Relaxed structures from a DFT study of Be on Ga's site in GaAl7N8 (Cm)

They can include metastable forms and reference structures, such as a clean host or a free molecule. Learned potentials proposed many of the starting structures, and made any amorphous part.

A periodic cell (Al28BeGa3N32, charge -1), relaxed in DD-RSH-CAM:
64
Lattice="-5.0094 -6.2314 -5.3961 5.0094 -6.2314 5.3961 -5.0098 -6.2314 5.3975" pbc="T T T"
Al -5 -7.763 -2.744
N -4.388 -9.332 -1.851
Al -2.486 -9.338 -1.808
N -4.412 -6.23 -1.791
Al -2.51 -6.229 -1.81
Al -2.486 -3.121 -1.809
Be -0.016 -12.461 0.003
N -6.971 -9.355 0
Ga -5.007 -9.344 0.002
N -1.905 -9.338 -0.005
Al -5.006 -6.23 0.009
N -1.958 -6.23 -0.003
N -1.905 -3.121 -0.006
N 0.577 -10.958 0.866
Al -7.558 -10.936 0.883
N -4.363 -10.937 0.911
Al -2.444 -10.929 0.884
N -4.396 -7.75 0.939
Al -2.498 -7.793 0.91
N 0.614 -7.834 0.916
Al -2.498 -4.665 0.91
N 0.614 -4.626 0.915
N 0.577 -1.503 0.867
N -6.912 -14.01 2.685
Al -5.002 -14.022 2.684
N -1.896 -14.022 2.703
N -6.912 -10.912 2.684
Al -5.001 -10.901 2.684
N -1.896 -10.9 2.704
Al 0.009 -10.929 2.652
Al -5 -7.759 2.747
N -1.9 -7.783 2.708
Al 0.009 -7.787 2.702
N -1.901 -4.677 2.708
Al 0.009 -4.672 2.701
N 0.621 -9.36 3.544
N -4.412 -15.571 3.592
Al -2.508 -15.575 3.588
N -4.386 -12.461 3.551
Al -2.483 -12.461 3.59
N -4.412 -9.352 3.592
Al -2.508 -9.347 3.589
Al -2.535 -6.23 3.625
N 0.623 -6.229 3.593
Al 2.552 -6.229 3.623
N -4.422 -6.229 3.66
Al -5.002 -15.627 5.398
Ga -5.01 -12.461 5.394
N -1.91 -12.461 5.4
Al -5.002 -9.296 5.398
N -1.961 -9.336 5.397
Ga 0.003 -9.346 5.398
N -1.872 -6.23 5.394
Al 0.022 -6.23 5.393
N 3.158 -6.23 5.391
Al -2.498 -14.023 6.307
Al -2.498 -10.9 6.308
N 0.614 -10.941 6.335
Al -2.549 -7.755 6.28
N 0.646 -7.754 6.308
Al 2.565 -7.762 6.28
N -1.897 -14.022 8.098
N -1.896 -10.899 8.098
Al 0.01 -10.932 8.143

A periodic cell (Al28BeGa3N32, net moment 1 μB), relaxed in DD-RSH-CAM:
64
Lattice="-5.0094 -6.2314 -5.3961 5.0094 -6.2314 5.3961 -5.0098 -6.2314 5.3975" pbc="T T T"
Al -5.003 -7.778 -2.706
N -4.379 -9.336 -1.847
Al -2.485 -9.334 -1.805
N -4.416 -6.23 -1.79
Al -2.511 -6.23 -1.807
Al -2.485 -3.126 -1.805
Al -4.984 -12.461 0.002
N -1.826 -12.461 0.019
N -6.976 -9.364 0.002
Ga -5.013 -9.363 -0.011
N -1.901 -9.342 -0.004
Al -5.002 -6.229 0.006
N -1.952 -6.23 -0.003
N -1.901 -3.117 -0.004
Be -0.149 -12.461 0.396
N 0.558 -10.982 0.88
Al -7.558 -10.939 0.889
N -4.369 -10.939 0.915
Al -2.462 -10.911 0.897
N -4.393 -7.766 0.914
Al -2.49 -7.792 0.902
N 0.616 -7.839 0.908
Al -2.49 -4.667 0.902
N 0.616 -4.62 0.908
N 0.558 -1.477 0.88
N -6.912 -14.009 2.684
Al -5.002 -14.008 2.691
N -1.895 -14.024 2.709
N -6.912 -10.913 2.684
Al -5.002 -10.914 2.691
N -1.895 -10.899 2.709
Al 0.006 -10.913 2.691
Al -5.026 -7.843 2.676
N -1.87 -7.796 2.695
Al 0.034 -7.794 2.692
N -1.87 -4.663 2.695
Al 0.034 -4.665 2.692
N -4.307 -6.23 3.358
N 0.63 -9.354 3.549
N -4.414 -15.571 3.591
Al -2.506 -15.578 3.589
N -4.383 -12.461 3.556
Al -2.486 -12.461 3.596
N -4.414 -9.351 3.591
Al -2.506 -9.344 3.59
Al -2.406 -6.229 3.59
N 0.629 -6.23 3.597
Al 2.556 -6.23 3.628
Al -5.005 -15.628 5.398
Ga -5.006 -12.461 5.393
N -1.904 -12.461 5.405
Al -5.005 -9.294 5.398
N -1.967 -9.326 5.398
Ga -0.003 -9.328 5.385
N -1.881 -6.23 5.385
Al -2.503 -14.025 6.298
Al -2.503 -10.897 6.298
N 0.617 -10.925 6.31
Al -2.549 -7.752 6.285
N 0.64 -7.752 6.311
Al 2.547 -7.779 6.293
N -1.896 -14.022 8.098
N -1.896 -10.9 8.098
Al -0.017 -10.848 8.072
